Relaxed structures from a DFT study of Cl on S's site in free-standing monolayer MoSSe (Janus 2H)

They can include metastable forms and reference structures, such as a clean host or a free molecule. Learned potentials proposed many of the starting structures, and made any amorphous part.

A slab (ClMo36S35Se36, charge +1), relaxed in rev-vdW-DF2:
108
Lattice="19.416 0 0 -9.708 16.8147 0 0 0 19" pbc="T T F"
Se 3.229 1.881 7.849
Se 6.469 1.872 7.83
Se 9.708 1.87 7.823
Se 12.947 1.872 7.829
Se 16.188 1.881 7.85
Se -1.626 4.659 7.849
Se 1.625 4.659 7.849
Se 4.854 4.671 7.835
Se 8.09 4.672 7.823
Se 11.326 4.673 7.823
Se 14.561 4.672 7.835
Se -3.238 7.47 7.83
Se -0.001 7.463 7.835
Se 3.238 7.47 7.83
Se 6.473 7.472 7.824
Se 9.708 7.473 7.821
Se 12.942 7.473 7.824
Se -4.856 10.275 7.824
Se -1.619 10.272 7.825
Se 1.619 10.272 7.825
Se 4.856 10.275 7.823
Se 8.092 10.275 7.824
Se 11.324 10.275 7.824
Se -6.477 13.078 7.83
Se -3.24 13.08 7.825
Se 0 13.078 7.823
Se 3.24 13.08 7.825
Se 6.477 13.079 7.83
Se 9.708 13.077 7.836
Se -4.863 15.886 7.835
Se -1.621 15.883 7.825
Se 1.621 15.883 7.825
Se 4.864 15.886 7.835
Se 8.106 15.88 7.85
Se 0 1.869 7.903
Se -8.104 15.88 7.85
Mo 6.47 0.003 9.537
Mo 9.708 0.002 9.531
Mo 12.946 0.003 9.536
Mo 16.191 0.006 9.549
Mo 4.861 2.806 9.549
Mo 8.092 2.805 9.533
Mo 11.324 2.805 9.533
Mo 14.556 2.806 9.549
Mo 0 5.595 9.55
Mo 3.242 5.61 9.549
Mo 6.476 5.607 9.536
Mo 9.708 5.606 9.531
Mo 12.94 5.607 9.536
Mo 16.173 5.61 9.55
Mo -1.62 8.405 9.537
Mo 1.62 8.405 9.537
Mo 4.858 8.408 9.533
Mo 8.091 8.406 9.531
Mo 11.324 8.406 9.531
Mo 14.558 8.408 9.534
Mo -3.238 11.209 9.532
Mo 0 11.208 9.531
Mo 3.238 11.209 9.531
Mo 6.474 11.207 9.533
Mo 9.708 11.205 9.537
Mo 12.942 11.206 9.534
Mo -4.858 14.012 9.537
Mo -1.62 14.013 9.531
Mo 1.62 14.013 9.531
Mo 4.858 14.012 9.537
Mo 8.09 14.005 9.55
Mo 11.327 14.005 9.55
Mo 3.227 0.006 9.55
Mo 1.643 2.818 9.573
Mo 17.773 2.817 9.574
Mo 9.709 16.787 9.575
S 3.26 1.872 11.09
S 6.484 1.869 11.074
S 9.708 1.87 11.066
S 12.932 1.869 11.073
S 16.156 1.871 11.089
S -1.632 4.691 11.089
S 1.632 4.692 11.089
S 4.868 4.679 11.079
S 8.095 4.673 11.068
S 11.321 4.673 11.068
S 14.548 4.679 11.08
S -3.243 7.484 11.074
S 0 7.475 11.074
S 3.243 7.484 11.073
S 6.476 7.476 11.068
S 9.708 7.473 11.066
S 12.939 7.476 11.068
S -4.855 10.275 11.067
S -1.619 10.277 11.066
S 1.619 10.277 11.066
S 4.855 10.275 11.067
S 8.089 10.27 11.068
S 11.326 10.27 11.068
S -6.467 13.067 11.074
S -3.236 13.077 11.066
S 0 13.078 11.063
S 3.236 13.078 11.066
S 6.467 13.067 11.074
S 9.708 13.062 11.08
S -8.079 15.859 11.09
S -4.853 15.88 11.074
S -1.617 15.881 11.066
S 1.618 15.881 11.065
S 4.854 15.881 11.073
S 8.08 15.859 11.09
Cl 0 1.869 11.179

A slab (ClMo36S35Se36, net moment 1 μB), relaxed in rev-vdW-DF2:
108
Lattice="19.416 0 0 -9.708 16.8147 0 0 0 19" pbc="T T F"
Se 3.241 1.874 7.818
Se 6.473 1.87 7.817
Se 9.708 1.868 7.812
Se 12.944 1.87 7.817
Se 16.177 1.874 7.82
Se -1.623 4.666 7.831
Se 1.622 4.666 7.831
Se 4.855 4.67 7.819
Se 8.091 4.671 7.812
Se 11.325 4.671 7.812
Se 14.56 4.671 7.82
Se -3.239 7.469 7.816
Se 0 7.465 7.82
Se 3.238 7.469 7.816
Se 6.474 7.472 7.812
Se 9.708 7.474 7.811
Se 12.942 7.472 7.813
Se -4.856 10.277 7.812
Se -1.619 10.274 7.812
Se 1.619 10.274 7.811
Se 4.856 10.277 7.812
Se 8.091 10.277 7.813
Se 11.324 10.277 7.814
Se -6.475 13.083 7.819
Se -3.238 13.079 7.812
Se 0 13.079 7.81
Se 3.238 13.079 7.812
Se 6.475 13.082 7.818
Se 9.708 13.082 7.827
Se -8.103 15.885 7.837
Se -4.86 15.885 7.823
Se -1.619 15.882 7.812
Se 1.619 15.882 7.812
Se 4.86 15.885 7.823
Se 8.103 15.885 7.837
Se 0 1.88 7.897
Mo 3.232 0.006 9.536
Mo 6.475 0 9.523
Mo 9.708 0 9.518
Mo 12.941 0 9.523
Mo 16.184 0.006 9.537
Mo 1.688 2.81 9.546
Mo 4.86 2.798 9.532
Mo 8.095 2.804 9.521
Mo 11.321 2.804 9.521
Mo 14.556 2.798 9.532
Mo 17.73 2.813 9.548
Mo -0.002 5.604 9.535
Mo 3.245 5.607 9.531
Mo 6.477 5.604 9.522
Mo 9.708 5.606 9.519
Mo 12.939 5.604 9.522
Mo 16.171 5.607 9.532
Mo -1.616 8.41 9.522
Mo 1.616 8.41 9.521
Mo 4.858 8.409 9.519
Mo 8.09 8.409 9.519
Mo 11.326 8.409 9.519
Mo 14.557 8.409 9.519
Mo -3.236 11.211 9.518
Mo 0 11.21 9.517
Mo 3.236 11.211 9.518
Mo 6.474 11.208 9.521
Mo 9.708 11.207 9.524
Mo 12.942 11.208 9.521
Mo -8.088 14.011 9.538
Mo -4.851 14.013 9.524
Mo -1.619 14.013 9.518
Mo 1.619 14.013 9.518
Mo 4.851 14.013 9.523
Mo 8.088 14.011 9.537
Mo 9.707 16.779 9.564
S 0 13.078 11.05
S 3.27 1.862 11.087
S 6.484 1.867 11.058
S 9.708 1.867 11.054
S 12.931 1.867 11.058
S 16.147 1.862 11.086
S -1.636 4.687 11.064
S 1.635 4.685 11.062
S 4.866 4.673 11.059
S 8.094 4.672 11.054
S 11.321 4.672 11.055
S 14.549 4.673 11.06
S -3.241 7.483 11.055
S 0 7.479 11.058
S 3.24 7.483 11.055
S 6.474 7.474 11.053
S 9.708 7.474 11.052
S 12.941 7.474 11.053
S -4.854 10.276 11.052
S -1.618 10.279 11.052
S 1.618 10.279 11.052
S 4.854 10.276 11.052
S 8.089 10.273 11.055
S 11.327 10.273 11.055
S -6.464 13.071 11.06
S -3.233 13.077 11.054
S 3.233 13.077 11.054
S 6.464 13.071 11.059
S 9.708 13.068 11.065
S -8.075 15.863 11.078
S -4.849 15.879 11.059
S -1.616 15.879 11.053
S 1.616 15.879 11.053
S 4.849 15.879 11.058
S 8.075 15.863 11.078
Cl -0.003 1.859 11.19

A slab (ClMo36S35Se36, charge -1, net moment 2 μB), relaxed in rev-vdW-DF2:
108
Lattice="19.416 0 0 -9.708 16.8147 0 0 0 19" pbc="T T F"
Se 3.235 1.872 7.822
Se 6.468 1.87 7.816
Se 9.707 1.868 7.81
Se 12.947 1.87 7.816
Se 16.178 1.871 7.823
Se -1.622 4.671 7.822
Se 1.619 4.668 7.825
Se 4.852 4.67 7.819
Se 8.088 4.671 7.81
Se 11.326 4.672 7.809
Se 14.562 4.671 7.818
Se -3.236 7.47 7.816
Se -0.001 7.467 7.82
Se 3.235 7.469 7.816
Se 6.471 7.472 7.809
Se 9.707 7.473 7.808
Se 12.943 7.472 7.809
Se -4.854 10.276 7.81
Se -1.618 10.276 7.808
Se 1.618 10.276 7.808
Se 4.853 10.276 7.81
Se 8.091 10.276 7.809
Se 11.325 10.276 7.809
Se -6.475 13.08 7.816
Se -3.236 13.078 7.808
Se 0 13.079 7.807
Se 3.236 13.079 7.808
Se 6.475 13.081 7.816
Se 9.707 13.08 7.818
Se -8.093 15.878 7.821
Se -4.86 15.884 7.82
Se -1.619 15.881 7.808
Se 1.618 15.881 7.808
Se 4.859 15.884 7.82
Se 8.093 15.88 7.825
Se -0.003 1.869 7.899
Mo 3.233 0.001 9.533
Mo 16.179 0.001 9.534
Mo 1.681 2.835 9.546
Mo 4.853 2.803 9.53
Mo 8.095 2.807 9.517
Mo 11.32 2.807 9.517
Mo 14.56 2.804 9.531
Mo 17.731 2.843 9.545
Mo -3.238 5.606 9.53
Mo -0.002 5.604 9.534
Mo 3.237 5.605 9.53
Mo 6.474 5.607 9.518
Mo 9.708 5.602 9.515
Mo 12.94 5.607 9.518
Mo -1.613 8.415 9.519
Mo 1.612 8.415 9.519
Mo 4.86 8.41 9.517
Mo 8.087 8.409 9.515
Mo 11.328 8.409 9.515
Mo 14.555 8.411 9.517
Mo -3.234 11.212 9.514
Mo 0 11.208 9.513
Mo 3.233 11.211 9.514
Mo 6.473 11.203 9.517
Mo 9.708 11.206 9.518
Mo 12.943 11.203 9.517
Mo -8.09 14.012 9.53
Mo -4.844 14.013 9.519
Mo -1.621 14.014 9.513
Mo 1.62 14.013 9.513
Mo 4.844 14.013 9.519
Mo 8.091 14.011 9.53
Mo 9.714 16.742 9.546
Mo -3.232 16.806 9.519
Mo -0.001 16.812 9.514
Mo 3.232 16.806 9.519
S 9.707 1.867 11.047
S 8.092 4.672 11.049
S 11.323 4.672 11.049
S 3.237 7.485 11.05
S 6.474 7.475 11.049
S 9.707 7.474 11.045
S 12.941 7.475 11.049
S -4.853 10.277 11.047
S -1.618 10.282 11.049
S 1.617 10.281 11.049
S 4.852 10.277 11.047
S 8.089 10.273 11.049
S 11.326 10.273 11.049
S -6.463 13.071 11.05
S -3.231 13.076 11.05
S -0.001 13.078 11.044
S 3.231 13.076 11.05
S 6.463 13.071 11.05
S -1.614 15.877 11.05
S 1.613 15.877 11.049
S 3.264 1.866 11.074
S 6.482 1.864 11.05
S 12.932 1.865 11.05
S 16.151 1.867 11.073
S -1.631 4.698 11.074
S 1.629 4.695 11.071
S 4.862 4.676 11.055
S 14.552 4.677 11.055
S -3.239 7.486 11.05
S -0.001 7.482 11.054
S 9.708 13.068 11.055
S -8.072 15.857 11.075
S -4.848 15.877 11.053
S 4.846 15.877 11.054
S 8.076 15.858 11.071
Cl -0.002 1.868 11.193
